Relaxed surfaces of MnAlCuLi (F-43m)

Miller indices refer to the conventional cell with roughly a = 6.0 Å. A slab's termination, or an adsorbate's site, needn't be the most stable one. Unless it was free, the lattice is the bulk crystal's, which may come from another functional.

A (111) slab (3 Al, 3 Cu, 3 Li and 3 Mn atoms, net moment 12.2 μB), relaxed in r2SCAN with the first 4 atoms held:
12
Lattice="4.2192 0 0 -2.1096 3.654 0 0 0 23.7537" pbc="T T F"
Li 0 2.436 10.585
Al 2.11 1.218 11.446
Cu 0 0 12.307
Mn 0 2.436 13.169
Li 0 0 6.909
Al 0 2.436 8.169
Cu 2.11 1.218 8.757
Mn 0 0 9.64
Li 2.11 1.218 14.006
Al 0 0 15.033
Cu 0 2.436 15.677
Mn 2.11 1.218 16.535

A (110) slab (5 Al, 5 Cu, 5 Li and 5 Mn atoms, net moment 20.2 μB), relaxed in r2SCAN:
20
Lattice="4.2192 0 0 0 5.9669 0 0 0 22.7184" pbc="T T F"
Li 2.11 4.329 6.197
Mn 0 0.002 7.194
Al 0 2.964 7.235
Cu 2.11 1.521 7.251
Mn 2.11 3.074 9.175
Al 2.11 5.908 9.165
Li 0 1.504 9.316
Cu 0 4.505 9.325
Mn 0 0.035 11.359
Cu 2.11 1.526 11.359
Al 0 3.008 11.359
Li 2.11 4.499 11.359
Li 0 1.504 13.402
Cu 0 4.505 13.393
Mn 2.11 3.074 13.543
Al 2.11 5.908 13.554
Mn 0 0.002 15.524
Cu 2.11 1.521 15.467
Al 0 2.964 15.484
Li 2.11 4.329 16.521

A (331) slab (8 Al, 8 Cu, 8 Li and 8 Mn atoms, net moment 32.1 μB), relaxed in r2SCAN with the first 12 atoms held:
32
Lattice="4.2192 0 0 2.1096 9.1956 0 0 0 24.8889" pbc="T T F"
Cu 2.11 8.228 10.562
Mn 4.219 6.776 10.904
Li 2.11 5.324 11.247
Al 4.219 3.872 11.589
Cu 2.11 2.42 11.931
Mn 4.219 0.968 12.273
Li 4.219 8.712 12.616
Al 2.11 7.26 12.958
Cu 4.219 5.808 13.3
Mn 2.11 4.356 13.642
Li 4.219 2.904 13.984
Al 2.11 1.452 14.327
Li 2.109 4.488 6.965
Li 4.219 7.388 7.627
Al 4.218 2.735 7.682
Cu 2.109 1.444 7.948
Mn 2.11 9.17 8.202
Al 2.108 6.348 8.952
Cu 4.22 4.868 9.113
Mn 2.11 3.435 9.476
Li 4.219 1.885 10.001
Al 2.109 0.351 10.151
Cu 4.219 0.007 14.577
Mn 4.219 7.867 15.034
Li 2.109 6.287 15.287
Al 4.218 4.722 15.829
Cu 2.108 3.338 15.984
Mn 4.219 1.874 16.353
Al 2.108 8.238 16.972
Cu 4.218 6.812 17.227
Mn 2.109 5.334 17.62
Li 2.109 0.617 17.781

A (100) slab (4 Al, 4 Cu, 4 Li and 4 Mn atoms, net moment 15.7 μB), relaxed in r2SCAN with the first 8 atoms held:
16
Lattice="4.2192 0 0 0 4.2192 0 0 0 24.722" pbc="T T F"
Cu 2.11 0 10.123
Li 0 2.11 10.123
Mn 0 0 11.615
Al 2.11 2.11 11.615
Li 2.11 0 13.107
Cu 0 2.11 13.107
Al 0 0 14.599
Mn 2.11 2.11 14.599
Li 2.11 0 6.611
Cu 0 2.11 7.307
Al 0 0 8.588
Mn 2.11 2.11 8.63
Cu 2.11 0 16.106
Li 0 2.11 16.092
Al 2.11 2.11 17.554
Mn 0 0 17.686

A (210) slab (16 Al, 16 Cu, 16 Li and 16 Mn atoms, net moment 64.2 μB), relaxed in r2SCAN:
64
Lattice="5.9669 0 0 0 13.3424 0 0 0 24.9539" pbc="T T F"
Li 1.582 11.119 6.92
Mn 0.006 0.174 7.205
Al 2.976 0.083 7.279
Li 4.606 5.247 7.419
Cu 4.459 11.475 7.865
Cu 1.437 4.554 8.085
Li 1.548 7.153 8.335
Mn 3.055 2.65 8.4
Al 5.88 2.699 8.511
Al 3.037 9.421 8.509
Mn 5.926 9.394 8.469
Cu 1.482 0.765 9.229
Cu 4.471 7.383 9.171
Li 4.47 0.655 9.276
Al 0.077 11.994 9.697
Mn 2.897 11.993 9.741
Al 3.035 5.365 9.806
Mn 5.913 5.36 9.867
Li 1.523 3.346 10.478
Cu 4.44 3.325 10.534
Cu 1.466 10.024 10.492
Li 4.48 10.036 10.514
Al 0.058 7.968 11.033
Mn 2.908 7.995 11.032
Al 2.964 1.342 11.213
Mn 5.96 1.37 11.189
Cu 4.467 12.654 11.749
Li 1.47 12.659 11.763
Cu 1.481 6.003 11.874
Li 4.448 6.069 11.866
Mn 2.974 4.016 12.495
Al 5.951 4.009 12.481
Al 2.967 10.667 12.473
Mn 5.957 10.66 12.459
Li 1.465 8.608 13.088
Cu 4.464 8.673 13.08
Cu 1.484 2.022 13.205
Li 4.453 2.017 13.191
Al 5.947 13.334 13.741
Mn 2.977 13.307 13.765
Al 3.041 6.709 13.921
Mn 5.891 6.681 13.922
Li 1.496 4.64 14.44
Cu 1.457 11.352 14.42
Cu 4.449 4.653 14.462
Li 4.506 11.331 14.476
Al 0.052 9.312 15.148
Mn 2.929 9.317 15.087
Mn 5.88 2.684 15.213
Al 3.061 2.682 15.257
Cu 4.465 0.569 15.725
Li 1.487 0.68 15.678
Cu 1.488 7.294 15.783
Al 0.053 5.255 16.445
Al 2.897 11.977 16.443
Mn 2.942 5.283 16.485
Li 4.531 7.524 16.619
Mn 0.072 12.027 16.554
Cu 4.421 10.123 16.869
Cu 1.476 3.202 17.089
Li 1.623 9.429 17.535
Mn 2.99 1.16 17.749
Al 5.959 1.251 17.675
Li 4.565 3.558 18.034
